Relaxed structures: P-3m1 HfTe2(0001) on P63/mmc Ti3SiC2(0001)

4 cells of HfTe2(0001) on 7 of Ti3SiC2(0001), with [2-1-10] along [5-4-10]; the film is strained by +2.3% and +2.3% in the plane and −1.9% along its normal. The learned potential PET-MAD placed the film on the substrate, for up to three pairs of terminations. DFT then relaxed up to 6 Å on each side of the interface, with the rest of the substrate held and the rest of the film rigid, and the same atoms of each slab alone.

The interface (28 C, 8 Hf, 14 Si, 16 Te and 42 Ti atoms), relaxed in r2SCAN+rVV10:
108
Lattice="-1.5331 7.9661 0 -6.1323 -5.3107 0 0 0 43.2" pbc="T T F"
Si -6.128 -5.303 7.539
Si -4.595 -2.647 7.539
Si -6.128 0.008 7.539
Si -3.062 0.008 7.539
Si -4.595 2.663 7.539
Si -1.529 2.663 7.539
Si -3.062 5.319 7.539
Ti -6.132 -3.54 9.68
Ti -4.599 -0.884 9.68
Ti -1.533 -0.884 9.68
Ti -6.132 1.771 9.68
Ti -3.066 1.771 9.68
Ti -4.599 4.427 9.68
Ti -1.533 4.427 9.68
C -6.132 -1.771 10.797
C -3.066 -1.771 10.797
C -4.599 0.885 10.797
C -1.533 0.885 10.797
C -6.132 3.54 10.797
C -3.066 3.54 10.797
C -1.533 6.195 10.797
Ti -4.599 -2.655 12.072
Ti -6.132 0.001 12.072
Ti -3.066 0.001 12.072
Ti 0 0.001 12.072
Ti -4.599 2.656 12.072
Ti -1.533 2.656 12.072
Ti -3.066 5.311 12.072
C -6.132 -3.541 13.36
C -4.599 -0.885 13.36
C -1.533 -0.885 13.36
C -6.132 1.77 13.36
C -3.066 1.77 13.36
C -4.599 4.426 13.36
C -1.533 4.426 13.36
Ti -6.132 -1.77 14.469
Ti -3.066 -1.77 14.469
Ti -4.599 0.885 14.469
Ti -1.533 0.885 14.469
Ti -6.132 3.54 14.469
Ti -3.066 3.54 14.469
Ti -1.533 6.196 14.469
Si -4.599 -2.655 16.492
Si -6.132 0 16.492
Si -3.066 0 16.492
Si 0 0 16.492
Si -4.599 2.655 16.492
Si -1.533 2.655 16.492
Si -3.066 5.311 16.492
Ti -6.132 -1.77 18.516
Ti -3.066 -1.77 18.516
Ti -4.599 0.885 18.516
Ti -1.533 0.885 18.516
Ti -6.132 3.54 18.516
Ti -3.066 3.54 18.516
Ti -1.533 6.196 18.516
C -6.132 -3.542 19.617
C -4.597 -0.888 19.618
C -1.534 -0.89 19.618
C -6.134 1.771 19.618
C -3.066 1.768 19.621
C -4.601 4.422 19.619
C -1.532 4.424 19.617
Ti -4.6 -2.656 20.889
Ti -6.127 -0.002 20.867
Ti -3.076 0.006 20.892
Ti -0.001 0.006 20.871
Ti -1.536 2.641 20.892
Ti -4.587 2.656 20.891
Ti -3.07 5.304 20.865
C -6.12 -1.786 22.207
C -3.087 -1.776 22.211
C -4.593 0.899 22.188
C -1.547 0.88 22.19
C -3.055 3.527 22.188
C -6.125 3.557 22.219
C -1.532 6.195 22.205
Ti -1.546 -0.892 23.189
Ti -6.121 1.772 23.192
Ti -1.532 4.41 23.189
Ti -6.134 -3.569 23.253
Ti -4.631 -0.871 23.251
Ti -3.064 1.76 23.336
Ti -4.565 4.433 23.251
Te -4.576 -2.645 25.553
Te -1.52 0.167 25.682
Te -5.173 1.202 25.663
Te -2.416 3.864 25.676
Hf -6.822 3.047 27.334
Hf -6.198 -0.927 27.375
Hf -3.773 5.791 27.353
Hf -3.045 1.776 27.573
Te -1.495 6.2 29.049
Te -3.847 -0.508 29.063
Te -0.659 2.172 29.081
Te -4.611 3.609 29.076
Te -4.566 -2.654 32.325
Te -1.5 0.001 32.325
Te -5.333 1.329 32.325
Te -2.267 3.984 32.325
Hf -6.101 -0.894 34.027
Hf -3.035 1.761 34.027
Hf -6.867 3.089 34.027
Hf -3.801 5.744 34.027
Te -3.801 -0.446 35.737
Te -0.735 2.209 35.737
Te -4.567 3.537 35.737
Te -1.501 6.192 35.737

The strained slab of P-3m1 HfTe2(0001) alone (8 Hf and 16 Te atoms), relaxed in r2SCAN+rVV10:
24
Lattice="-1.5331 7.9661 0 -6.1323 -5.3107 0 0 0 24" pbc="T T F"
Te -4.589 -2.662 6.942
Te -1.523 -0.008 6.942
Te -5.355 1.32 6.942
Te -2.29 3.974 6.941
Hf -6.122 -0.896 8.652
Hf -3.053 1.758 8.652
Hf -6.882 3.091 8.651
Hf -3.817 5.744 8.652
Te -3.824 -0.45 10.354
Te -0.756 2.205 10.355
Te -4.59 3.533 10.354
Te -1.523 6.19 10.355
Te -4.576 -2.663 13.647
Te -1.51 -0.008 13.647
Te -5.343 1.32 13.647
Te -2.277 3.975 13.647
Hf -6.111 -0.903 15.349
Hf -3.045 1.752 15.349
Hf -6.878 3.08 15.349
Hf -3.812 5.735 15.349
Te -3.811 -0.455 17.058
Te -0.745 2.2 17.058
Te -4.578 3.528 17.058
Te -1.512 6.183 17.058

The interface (28 C, 8 Hf, 14 Si, 16 Te and 42 Ti atoms), relaxed in r2SCAN+rVV10:
108
Lattice="-1.5331 7.9661 0 -6.1323 -5.3107 0 0 0 43.2" pbc="T T F"
Ti -6.135 -1.77 7.324
Ti -3.068 -1.77 7.324
Ti -4.601 0.885 7.324
Ti -1.535 0.885 7.324
Ti -6.135 3.54 7.324
Ti -3.068 3.54 7.324
Ti -1.535 6.196 7.324
C -6.133 -3.542 8.369
C -4.6 -0.886 8.369
C -1.534 -0.886 8.369
C -6.133 1.769 8.369
C -3.067 1.769 8.369
C -4.6 4.424 8.369
C -1.534 4.424 8.369
Ti -4.601 -2.655 9.682
Ti -6.134 0 9.682
Ti -3.068 0 9.682
Ti -0.002 0 9.682
Ti -4.601 2.656 9.682
Ti -1.535 2.656 9.682
Ti -3.068 5.311 9.682
C -6.132 -1.772 10.959
C -3.066 -1.772 10.959
C -4.599 0.884 10.959
C -1.533 0.884 10.959
C -6.132 3.539 10.959
C -3.066 3.539 10.959
C -1.533 6.194 10.959
Ti -6.132 -3.541 12.057
Ti -4.599 -0.885 12.057
Ti -1.533 -0.885 12.057
Ti -6.132 1.77 12.057
Ti -3.066 1.77 12.057
Ti -4.599 4.426 12.057
Ti -1.533 4.426 12.057
Si -4.599 -2.655 14.081
Si -6.132 0 14.081
Si -3.066 0 14.081
Si 0 0 14.081
Si -4.599 2.655 14.081
Si -1.533 2.655 14.081
Si -3.066 5.311 14.081
Ti -6.132 -3.541 16.105
Ti -4.599 -0.885 16.105
Ti -1.533 -0.885 16.105
Ti -6.132 1.77 16.105
Ti -3.066 1.77 16.105
Ti -4.599 4.426 16.105
Ti -1.533 4.426 16.105
C -6.132 -1.77 17.214
C -3.066 -1.77 17.214
C -4.599 0.885 17.214
C -1.533 0.885 17.214
C -6.132 3.54 17.214
C -3.066 3.54 17.214
C -1.533 6.196 17.214
Ti -4.605 -2.659 18.466
Ti -6.137 0.002 18.477
Ti -3.059 0.002 18.485
Ti -0.003 -0.003 18.482
Ti -4.596 2.655 18.489
Ti -1.544 2.657 18.504
Ti -3.059 5.307 18.497
C -6.158 -3.542 19.744
C -4.6 -0.885 19.737
C -6.125 1.764 19.73
C -1.526 -0.883 19.756
C -4.579 4.403 19.777
C -1.557 4.422 19.833
C -3.059 1.791 19.857
Ti -3.085 -1.793 20.812
Ti -6.16 3.557 20.822
Ti -6.113 -1.755 20.851
Ti -1.51 0.848 20.892
Ti -4.623 0.876 20.852
Ti -3.09 3.55 20.945
Ti -1.492 6.229 20.898
Si -4.548 -2.7 22.835
Si -7.597 2.706 22.918
Si -6.014 -0.003 22.977
Si -5.256 2.337 22.963
Si -0.722 2.302 23.038
Si -3.01 6.189 23.017
Si -3.611 -0.564 23.082
Te -3.713 0.435 25.924
Te -0.73 3.092 25.892
Te -4.535 4.382 25.867
Te -1.46 7.052 25.996
Hf -4.493 -1.802 27.601
Hf -1.442 0.854 27.659
Hf -5.291 2.204 27.657
Hf -2.279 4.844 27.652
Te -5.274 -3.972 29.335
Te -6.05 -0.035 29.292
Te -2.248 -1.336 29.353
Te -2.983 2.65 29.354
Te -3.777 0.379 32.576
Te -0.711 3.034 32.576
Te -4.543 4.362 32.576
Te -1.477 7.017 32.576
Hf -4.545 -1.844 34.278
Hf -1.479 0.811 34.278
Hf -5.312 2.139 34.278
Hf -2.246 4.794 34.278
Te -5.311 -4.052 35.987
Te -2.245 -1.396 35.987
Te -6.078 -0.069 35.987
Te -3.012 2.587 35.987
